Relaxed structures from a DFT study of the Pt vacancy at the intrinsic stacking fault on (111) in Pt (Fm-3m)

They can include metastable forms and reference structures, such as a clean host or a free molecule. Learned potentials proposed many of the starting structures, and made any amorphous part.

A guest at one site (Pt131), relaxed in r2SCAN:
131
Lattice="8.3613 -4.8274 0 0 9.6548 0 0 0 25.1164" pbc="T T T"
Pt 5.576 -3.22 2.241
Pt 4.182 -0.805 2.249
Pt 6.97 -0.806 2.241
Pt 5.572 1.607 2.241
Pt 1.394 4.024 2.249
Pt 4.178 4.022 2.241
Pt 6.967 4.022 2.249
Pt 0 6.439 2.241
Pt 2.787 6.439 2.241
Pt 1.394 -0.802 2.258
Pt 0.002 1.608 2.258
Pt 2.785 1.608 2.258
Pt 6.972 -4.025 4.536
Pt 2.787 -1.605 4.536
Pt 5.575 -1.61 4.52
Pt 4.176 0.803 4.536
Pt 6.968 0.805 4.52
Pt 0.004 3.216 4.536
Pt 2.783 3.216 4.536
Pt 5.573 3.218 4.52
Pt 1.394 5.633 4.52
Pt 4.181 5.632 4.52
Pt 0 8.05 4.536
Pt 1.394 0.805 4.564
Pt 4.186 -2.414 6.801
Pt 6.972 -2.416 6.801
Pt 5.577 -0.004 6.801
Pt 4.177 2.411 6.801
Pt 6.962 2.413 6.801
Pt 0.002 4.832 6.801
Pt 2.785 4.832 6.801
Pt 5.571 4.823 6.801
Pt 1.394 7.246 6.801
Pt 0.002 0.001 6.85
Pt 2.785 0.001 6.85
Pt 1.394 2.411 6.85
Pt 1.394 -0.763 9.147
Pt 4.197 -0.814 9.08
Pt 6.994 -0.817 9.069
Pt 0.036 1.589 9.147
Pt 2.751 1.589 9.147
Pt 5.55 1.592 9.069
Pt 8.359 1.638 9.069
Pt 1.394 4.041 9.08
Pt 4.154 4.011 9.069
Pt 6.952 4.014 9.08
Pt 5.598 6.42 9.069
Pt 2.79 6.465 9.069
Pt 6.968 0.805 11.345
Pt 4.181 5.632 11.345
Pt 7.038 -4.031 11.359
Pt 5.585 -1.615 11.35
Pt 2.759 -1.545 11.359
Pt 4.111 0.796 11.359
Pt 0.042 3.162 11.359
Pt 2.745 3.162 11.359
Pt 5.564 3.212 11.35
Pt 1.394 5.644 11.35
Pt 0.028 8.11 11.359
Pt 1.394 -0.785 13.612
Pt 0.017 1.599 13.612
Pt 2.77 1.599 13.612
Pt 4.187 -0.808 13.663
Pt 6.984 -0.809 13.667
Pt 5.562 1.598 13.667
Pt 8.357 1.625 13.667
Pt 1.394 4.03 13.663
Pt 4.165 4.018 13.667
Pt 6.961 4.019 13.663
Pt 5.586 6.425 13.667
Pt 2.791 6.452 13.667
Pt 1.394 0.805 15.923
Pt 6.974 -4.025 15.961
Pt 2.786 -1.603 15.961
Pt 5.577 -1.611 15.965
Pt 4.175 0.803 15.961
Pt 6.968 0.805 15.97
Pt 0.005 3.214 15.961
Pt 2.782 3.214 15.961
Pt 5.571 3.216 15.965
Pt 1.394 5.636 15.965
Pt 4.181 5.632 15.97
Pt 0.001 8.052 15.961
Pt 4.181 -2.413 18.239
Pt 6.968 -2.414 18.235
Pt 0.003 0.002 18.228
Pt 2.784 0.002 18.228
Pt 5.574 0 18.239
Pt 1.394 2.41 18.228
Pt 4.18 2.413 18.235
Pt 6.968 2.414 18.239
Pt 0.001 4.827 18.239
Pt 2.786 4.827 18.239
Pt 5.575 4.827 18.239
Pt 1.394 7.242 18.235
Pt 5.575 -3.218 20.515
Pt 1.394 -0.804 20.512
Pt 4.18 -0.804 20.515
Pt 6.968 -0.805 20.515
Pt 0.001 1.609 20.512
Pt 2.786 1.609 20.512
Pt 5.573 1.609 20.515
Pt 1.394 4.022 20.515
Pt 4.18 4.022 20.515
Pt 6.968 4.023 20.515
Pt 0 6.437 20.515
Pt 2.787 6.437 20.515
Pt 6.969 -4.024 22.799
Pt 2.787 -1.607 22.799
Pt 5.575 -1.61 22.797
Pt 1.394 0.805 22.802
Pt 4.179 0.804 22.799
Pt 6.968 0.805 22.795
Pt 0.002 3.217 22.799
Pt 2.786 3.217 22.799
Pt 5.573 3.218 22.797
Pt 1.394 5.633 22.797
Pt 4.181 5.632 22.795
Pt 0 8.047 22.799
Pt 4.181 -2.413 25.078
Pt 6.969 -2.415 25.08
Pt 0 0 25.088
Pt 2.787 0 25.088
Pt 5.574 -0.001 25.078
Pt 1.394 2.413 25.088
Pt 4.179 2.413 25.08
Pt 6.967 2.414 25.078
Pt 0.001 4.828 25.078
Pt 2.787 4.828 25.078
Pt 5.574 4.827 25.078
Pt 1.394 7.243 25.08

A guest at one site (Pt131), relaxed in r2SCAN:
131
Lattice="8.3613 -4.8274 0 0 9.6548 0 0 0 25.1164" pbc="T T T"
Pt 5.574 -3.218 2.245
Pt 6.968 -0.805 2.243
Pt 6.968 4.023 2.243
Pt 0 6.437 2.245
Pt 2.787 6.436 2.243
Pt 1.394 -0.8 2.257
Pt 4.18 -0.8 2.257
Pt 0.004 1.608 2.257
Pt 2.787 1.609 2.282
Pt 5.57 1.608 2.257
Pt 1.397 4.02 2.257
Pt 4.177 4.02 2.257
Pt 2.787 -1.607 4.528
Pt 5.58 -1.61 4.53
Pt 6.972 0.8 4.53
Pt 0.002 3.217 4.528
Pt 5.573 3.217 4.528
Pt 8.356 3.217 4.53
Pt 1.395 5.637 4.53
Pt 4.179 5.637 4.53
Pt 6.964 5.628 4.53
Pt 1.395 0.805 4.572
Pt 4.179 0.805 4.572
Pt 2.787 3.217 4.572
Pt 4.184 -2.378 6.808
Pt 6.997 -2.434 6.808
Pt 5.59 -0.009 6.811
Pt 6.939 2.394 6.808
Pt 0.032 4.812 6.808
Pt 2.787 4.845 6.811
Pt 5.542 4.812 6.808
Pt 8.346 4.818 6.811
Pt 1.391 7.276 6.808
Pt 2.787 0.048 6.872
Pt 1.435 2.39 6.872
Pt 4.139 2.39 6.872
Pt 5.574 -3.218 9.048
Pt 0 6.437 9.048
Pt 6.975 -0.809 9.052
Pt 1.424 -0.745 9.06
Pt 4.15 -0.745 9.06
Pt 0.067 1.606 9.06
Pt 5.507 1.606 9.06
Pt 1.43 3.966 9.06
Pt 4.144 3.966 9.06
Pt 6.961 4.019 9.052
Pt 2.787 6.444 9.052
Pt 6.987 -4.007 11.331
Pt 5.551 -1.6 11.331
Pt 8.355 -1.605 11.337
Pt 1.421 0.82 11.287
Pt 4.154 0.82 11.287
Pt 6.948 0.82 11.331
Pt 2.787 3.187 11.287
Pt 5.581 3.222 11.337
Pt 1.39 5.607 11.331
Pt 4.185 5.607 11.331
Pt 2.787 8.038 11.337
Pt 0.023 8.055 11.331
Pt 2.787 1.609 13.634
Pt 5.574 -3.218 13.664
Pt 1.392 -0.802 13.665
Pt 4.182 -0.802 13.665
Pt 6.971 -0.806 13.661
Pt 0.002 1.607 13.665
Pt 5.573 1.607 13.665
Pt 1.396 4.023 13.665
Pt 4.178 4.023 13.665
Pt 6.964 4.021 13.661
Pt 0 6.437 13.664
Pt 2.787 6.44 13.661
Pt 6.972 -4.021 15.967
Pt 5.57 -1.607 15.967
Pt 8.358 -1.608 15.972
Pt 1.398 0.807 15.966
Pt 4.176 0.807 15.966
Pt 6.964 0.807 15.967
Pt 2.787 3.213 15.966
Pt 5.577 3.22 15.972
Pt 1.394 5.628 15.967
Pt 4.181 5.628 15.967
Pt 0.004 8.048 15.967
Pt 2.787 8.042 15.972
Pt 4.181 -2.414 18.241
Pt 6.967 -2.413 18.241
Pt 0 0 18.243
Pt 2.787 0 18.243
Pt 5.574 0 18.243
Pt 1.393 2.414 18.243
Pt 4.181 2.414 18.243
Pt 6.968 2.414 18.241
Pt -0.001 4.828 18.241
Pt 2.787 4.827 18.243
Pt 5.575 4.828 18.241
Pt 1.394 7.24 18.241
Pt 5.574 -3.218 20.515
Pt 1.393 -0.803 20.522
Pt 4.181 -0.803 20.522
Pt 6.969 -0.805 20.519
Pt 0.001 1.608 20.522
Pt 2.787 1.609 20.524
Pt 5.573 1.608 20.522
Pt 1.395 4.022 20.522
Pt 4.179 4.022 20.522
Pt 6.966 4.022 20.519
Pt 0 6.437 20.515
Pt 2.787 6.438 20.519
Pt 2.787 -1.608 22.802
Pt 5.575 -1.609 22.8
Pt 1.393 0.805 22.812
Pt 4.181 0.805 22.812
Pt 6.968 0.804 22.8
Pt 0.001 3.217 22.802
Pt 2.787 3.218 22.812
Pt 5.573 3.217 22.802
Pt 8.36 3.218 22.8
Pt 1.394 5.633 22.8
Pt 4.18 5.633 22.8
Pt 6.967 5.631 22.8
Pt 4.182 -2.411 25.081
Pt 6.969 -2.416 25.081
Pt 2.787 0.002 25.095
Pt 5.576 -0.001 25.089
Pt 1.395 2.413 25.095
Pt 4.179 2.413 25.095
Pt 6.966 2.412 25.081
Pt 0.003 4.827 25.081
Pt 2.787 4.83 25.089
Pt 5.572 4.827 25.081
Pt 8.359 4.826 25.089
Pt 1.393 7.244 25.081

A guest at one site (Pt131), relaxed in r2SCAN:
131
Lattice="8.3613 -4.8274 0 0 9.6548 0 0 0 25.1164" pbc="T T T"
Pt 0 0 0
Pt 5.573 -3.218 2.251
Pt 1.392 -0.804 2.29
Pt 4.183 -0.807 2.254
Pt 6.969 -0.801 2.254
Pt 0 1.607 2.29
Pt 2.788 1.61 2.251
Pt 5.571 1.608 2.254
Pt 1.393 4.026 2.254
Pt 4.178 4.02 2.254
Pt 6.97 4.024 2.29
Pt 0 6.435 2.251
Pt 2.791 6.436 2.254
Pt 2.8 -1.617 4.536
Pt 5.602 -1.622 4.538
Pt 4.156 0.787 4.538
Pt 6.965 0.835 4.538
Pt 0 3.234 4.536
Pt 2.759 3.205 4.538
Pt 5.561 3.211 4.536
Pt 4.206 5.614 4.538
Pt 1.396 5.663 4.538
Pt 7.007 -4.045 4.591
Pt 1.355 0.782 4.591
Pt 0 8.09 4.591
Pt 7.002 -2.475 6.788
Pt 4.179 -2.413 6.791
Pt 2.717 0.001 6.788
Pt 5.574 0 6.791
Pt 1.359 2.352 6.788
Pt 4.182 2.414 6.791
Pt 7.004 2.474 6.788
Pt 0 4.826 6.791
Pt 2.787 4.827 6.791
Pt 5.645 4.828 6.788
Pt 1.358 7.302 6.788
Pt 5.56 -3.21 9.036
Pt 1.351 -0.78 8.976
Pt 4.153 -0.785 9.036
Pt 6.965 -0.838 9.036
Pt 0 1.56 8.976
Pt 2.801 1.617 9.036
Pt 5.605 1.623 9.036
Pt 1.397 3.989 9.036
Pt 4.208 4.042 9.036
Pt 7.01 4.047 8.976
Pt 0 6.42 9.036
Pt 2.757 6.45 9.036
Pt 6.972 -4.025 11.301
Pt 2.8 -1.617 11.342
Pt 5.581 -1.61 11.341
Pt 1.389 0.802 11.301
Pt 4.177 0.799 11.341
Pt 6.965 0.81 11.341
Pt 0 3.233 11.342
Pt 2.781 3.218 11.341
Pt 5.561 3.211 11.342
Pt 1.396 5.638 11.341
Pt 4.184 5.627 11.341
Pt 0 8.051 11.301
Pt 5.578 -3.221 13.669
Pt 1.392 -0.803 13.655
Pt 4.181 -0.807 13.677
Pt 6.97 -0.803 13.677
Pt 0 1.607 13.655
Pt 2.783 1.607 13.669
Pt 5.572 1.61 13.677
Pt 1.392 4.024 13.677
Pt 4.18 4.02 13.677
Pt 6.97 4.024 13.655
Pt 0 6.441 13.669
Pt 2.789 6.437 13.677
Pt 6.969 -4.023 15.971
Pt 2.782 -1.606 15.975
Pt 5.573 -1.609 15.978
Pt 1.393 0.804 15.971
Pt 4.181 0.806 15.978
Pt 6.969 0.803 15.978
Pt 0 3.213 15.975
Pt 2.789 3.218 15.978
Pt 5.579 3.221 15.975
Pt 1.393 5.631 15.978
Pt 4.18 5.633 15.978
Pt 0 8.047 15.971
Pt 4.18 -2.414 18.247
Pt 6.969 -2.415 18.249
Pt 0 0 18.247
Pt 2.785 0 18.249
Pt 5.574 0 18.248
Pt 1.393 2.412 18.249
Pt 4.181 2.414 18.247
Pt 6.968 2.415 18.249
Pt 0 4.827 18.247
Pt 2.787 4.827 18.248
Pt 5.576 4.827 18.249
Pt 1.393 7.243 18.249
Pt 5.575 -3.219 20.525
Pt 1.393 -0.804 20.533
Pt 4.181 -0.805 20.524
Pt 6.969 -0.804 20.524
Pt 0 1.608 20.533
Pt 2.786 1.609 20.525
Pt 5.573 1.61 20.524
Pt 1.393 4.023 20.524
Pt 4.181 4.022 20.524
Pt 6.968 4.023 20.533
Pt 0 6.437 20.525
Pt 2.788 6.437 20.524
Pt 6.969 -4.023 22.816
Pt 2.789 -1.61 22.812
Pt 5.576 -1.609 22.806
Pt 1.392 0.804 22.816
Pt 4.179 0.803 22.806
Pt 6.967 0.806 22.806
Pt 0 3.221 22.812
Pt 2.785 3.218 22.806
Pt 5.572 3.217 22.812
Pt 1.394 5.634 22.806
Pt 4.182 5.63 22.806
Pt 0 8.047 22.816
Pt 4.181 -2.414 25.085
Pt 6.971 -2.417 25.096
Pt 2.783 -0.002 25.096
Pt 5.574 0 25.087
Pt 1.39 2.411 25.096
Pt 4.18 2.413 25.085
Pt 6.968 2.418 25.096
Pt 0 4.828 25.085
Pt 2.787 4.827 25.087
Pt 5.578 4.826 25.096
Pt 1.393 7.245 25.096

A guest at one site (Pt131), relaxed in r2SCAN:
131
Lattice="8.3613 -4.8274 0 0 9.6548 0 0 0 25.1164" pbc="T T T"
Pt 2.787 0.044 0.039
Pt 1.432 2.391 0.039
Pt 4.142 2.391 0.039
Pt 5.574 -3.218 2.239
Pt 6.967 -0.804 2.238
Pt 1.428 -0.745 2.238
Pt 4.146 -0.745 2.238
Pt 0.069 1.609 2.238
Pt 5.505 1.609 2.238
Pt 1.428 3.963 2.238
Pt 4.146 3.963 2.238
Pt 6.968 4.023 2.238
Pt 0 6.437 2.239
Pt 2.787 6.436 2.238
Pt 1.432 0.827 4.438
Pt 4.142 0.827 4.438
Pt 2.787 3.174 4.438
Pt 6.993 -4.004 4.495
Pt 5.545 -1.596 4.495
Pt 8.347 -1.601 4.495
Pt 6.942 0.823 4.495
Pt 5.588 3.226 4.495
Pt 1.39 5.6 4.495
Pt 4.184 5.6 4.495
Pt 2.787 8.029 4.495
Pt 0.029 8.059 4.495
Pt 2.787 0.003 6.736
Pt 1.396 2.412 6.736
Pt 4.178 2.412 6.736
Pt 6.965 -2.41 6.774
Pt 0.001 0.001 6.775
Pt 5.573 0.001 6.775
Pt 8.356 0.001 6.774
Pt 6.971 2.417 6.774
Pt 2.787 4.826 6.775
Pt 5.579 4.828 6.774
Pt 1.395 7.236 6.774
Pt 4.179 7.236 6.774
Pt 5.574 -3.218 9.047
Pt 1.397 -0.801 9.037
Pt 4.177 -0.801 9.037
Pt 6.967 -0.804 9.049
Pt 0.005 1.611 9.037
Pt 2.787 1.609 9.019
Pt 5.57 1.611 9.037
Pt 1.394 4.018 9.037
Pt 4.18 4.018 9.037
Pt 6.969 4.023 9.049
Pt 0 6.437 9.047
Pt 2.787 6.436 9.049
Pt 6.968 -4.023 11.35
Pt 2.787 -1.61 11.345
Pt 5.574 -1.609 11.35
Pt 1.394 0.805 11.341
Pt 4.181 0.805 11.341
Pt 6.968 0.804 11.35
Pt -0.001 3.219 11.345
Pt 2.787 3.218 11.341
Pt 5.575 3.219 11.345
Pt 1.394 5.632 11.35
Pt 4.181 5.632 11.35
Pt 0 8.046 11.35
Pt 5.574 -3.218 13.684
Pt 1.394 -0.803 13.682
Pt 4.18 -0.803 13.682
Pt 6.968 -0.805 13.683
Pt 0.002 1.609 13.682
Pt 2.787 1.609 13.68
Pt 5.573 1.609 13.682
Pt 1.394 4.022 13.682
Pt 4.18 4.022 13.682
Pt 6.968 4.023 13.683
Pt 0 6.437 13.684
Pt 2.787 6.437 13.683
Pt 6.969 -4.023 15.986
Pt 2.787 -1.609 15.987
Pt 5.573 -1.608 15.986
Pt 1.395 0.805 15.993
Pt 4.179 0.805 15.993
Pt 6.966 0.805 15.986
Pt 0 3.218 15.987
Pt 2.787 3.217 15.993
Pt 5.574 3.218 15.987
Pt 1.394 5.631 15.986
Pt 4.18 5.631 15.986
Pt 0.001 8.047 15.986
Pt 4.181 -2.412 18.256
Pt 6.969 -2.415 18.256
Pt 2.787 0.002 18.266
Pt 5.576 -0.001 18.262
Pt 1.395 2.413 18.266
Pt 4.179 2.413 18.266
Pt 6.967 2.412 18.256
Pt 0.002 4.827 18.256
Pt 2.787 4.83 18.262
Pt 5.572 4.827 18.256
Pt 8.359 4.826 18.262
Pt 1.393 7.243 18.256
Pt 5.574 -3.218 20.533
Pt 1.395 -0.8 20.541
Pt 4.18 -0.8 20.541
Pt 6.968 -0.805 20.531
Pt 0.004 1.608 20.541
Pt 5.57 1.608 20.541
Pt 1.397 4.02 20.541
Pt 4.177 4.02 20.541
Pt 6.967 4.023 20.531
Pt 0 6.437 20.533
Pt 2.787 6.437 20.531
Pt 2.787 1.609 20.562
Pt 2.787 -1.609 22.814
Pt 5.578 -1.61 22.816
Pt 6.97 0.802 22.816
Pt 0 3.218 22.814
Pt 5.574 3.218 22.814
Pt 8.358 3.217 22.816
Pt 1.395 5.636 22.816
Pt 4.18 5.636 22.816
Pt 6.965 5.629 22.816
Pt 1.395 0.806 22.853
Pt 4.179 0.806 22.853
Pt 2.787 3.216 22.853
Pt 4.184 -2.383 25.098
Pt 6.993 -2.432 25.098
Pt 5.588 -0.008 25.098
Pt 6.943 2.395 25.098
Pt 0.028 4.815 25.098
Pt 2.787 4.843 25.098
Pt 5.546 4.815 25.098
Pt 8.348 4.82 25.098
Pt 1.39 7.272 25.098

A guest at one site (Pt131), relaxed in r2SCAN:
131
Lattice="8.3613 -4.8274 0 0 9.6548 0 0 0 25.1164" pbc="T T T"
Pt 5.562 -3.211 2.218
Pt 1.355 -0.783 2.162
Pt 4.156 -0.787 2.218
Pt 6.965 -0.835 2.218
Pt 0 1.565 2.162
Pt 2.799 1.616 2.218
Pt 5.602 1.622 2.218
Pt 1.396 3.993 2.218
Pt 4.205 4.04 2.218
Pt 7.006 4.045 2.162
Pt 0 6.422 2.218
Pt 2.76 6.449 2.218
Pt 6.97 -4.024 4.465
Pt 2.786 -1.609 4.503
Pt 5.57 -1.608 4.501
Pt 1.392 0.803 4.465
Pt 4.183 0.808 4.501
Pt 6.969 0.801 4.501
Pt 0 3.217 4.503
Pt 2.791 3.219 4.501
Pt 5.575 3.219 4.503
Pt 1.392 5.628 4.501
Pt 4.178 5.635 4.501
Pt 0 8.048 4.465
Pt 4.181 -2.414 6.782
Pt 6.969 -2.418 6.771
Pt 0 0 6.751
Pt 2.783 0.001 6.771
Pt 5.574 0 6.779
Pt 1.392 2.409 6.771
Pt 4.181 2.414 6.782
Pt 6.971 2.417 6.771
Pt 0 4.827 6.782
Pt 2.787 4.827 6.779
Pt 5.578 4.829 6.771
Pt 1.39 7.244 6.771
Pt 5.573 -3.218 9.045
Pt 1.392 -0.804 9.041
Pt 0 1.608 9.041
Pt 2.788 1.61 9.045
Pt 6.969 4.024 9.041
Pt 0 6.436 9.045
Pt 4.179 -0.803 9.05
Pt 6.967 -0.806 9.05
Pt 5.576 1.61 9.05
Pt 1.394 4.021 9.05
Pt 4.182 4.024 9.05
Pt 2.785 6.437 9.05
Pt 6.969 -4.024 11.348
Pt 1.392 0.804 11.348
Pt 0 8.047 11.348
Pt 2.788 -1.61 11.354
Pt 5.576 -1.61 11.352
Pt 4.179 0.804 11.352
Pt 6.968 0.806 11.352
Pt 0 3.219 11.354
Pt 2.786 3.218 11.352
Pt 5.573 3.218 11.354
Pt 1.394 5.634 11.352
Pt 4.182 5.631 11.352
Pt 5.573 -3.218 13.685
Pt 1.392 -0.804 13.692
Pt 4.179 -0.804 13.687
Pt 6.968 -0.806 13.687
Pt 0 1.608 13.692
Pt 2.788 1.61 13.685
Pt 5.576 1.61 13.687
Pt 1.394 4.021 13.687
Pt 4.182 4.024 13.687
Pt 6.969 4.024 13.692
Pt 0 6.435 13.685
Pt 2.786 6.437 13.687
Pt 6.969 -4.024 15.999
Pt 2.788 -1.61 15.995
Pt 5.576 -1.61 15.99
Pt 1.392 0.804 15.999
Pt 4.179 0.803 15.99
Pt 6.967 0.806 15.99
Pt 0 3.219 15.995
Pt 2.785 3.218 15.99
Pt 5.573 3.218 15.995
Pt 1.394 5.634 15.99
Pt 4.182 5.631 15.99
Pt 0 8.047 15.999
Pt 4.181 -2.414 18.258
Pt 6.971 -2.417 18.269
Pt 0 0 18.289
Pt 2.783 -0.001 18.269
Pt 5.574 0 18.261
Pt 1.39 2.411 18.269
Pt 4.181 2.414 18.258
Pt 6.969 2.418 18.269
Pt 0 4.827 18.258
Pt 2.787 4.827 18.261
Pt 5.578 4.826 18.269
Pt 1.392 7.245 18.269
Pt 5.575 -3.219 20.537
Pt 4.183 -0.808 20.539
Pt 6.969 -0.801 20.539
Pt 2.786 1.609 20.537
Pt 5.57 1.608 20.539
Pt 1.392 4.027 20.539
Pt 4.178 4.02 20.539
Pt 0 6.437 20.537
Pt 2.791 6.436 20.539
Pt 1.392 -0.803 20.575
Pt 0 1.607 20.575
Pt 6.97 4.024 20.575
Pt 2.799 -1.616 22.821
Pt 5.602 -1.622 22.822
Pt 4.156 0.787 22.822
Pt 6.965 0.835 22.822
Pt 0 3.232 22.821
Pt 2.76 3.206 22.822
Pt 5.562 3.211 22.821
Pt 4.205 5.615 22.822
Pt 1.396 5.662 22.822
Pt 7.006 -4.045 22.878
Pt 1.355 0.783 22.878
Pt 0 8.09 22.878
Pt 7.002 -2.473 25.078
Pt 4.181 -2.414 25.078
Pt 2.718 0 25.078
Pt 5.574 0 25.078
Pt 1.359 2.354 25.078
Pt 4.181 2.414 25.078
Pt 7.002 2.473 25.078
Pt 0 4.827 25.078
Pt 2.787 4.827 25.078
Pt 5.643 4.827 25.078
Pt 1.359 7.301 25.078
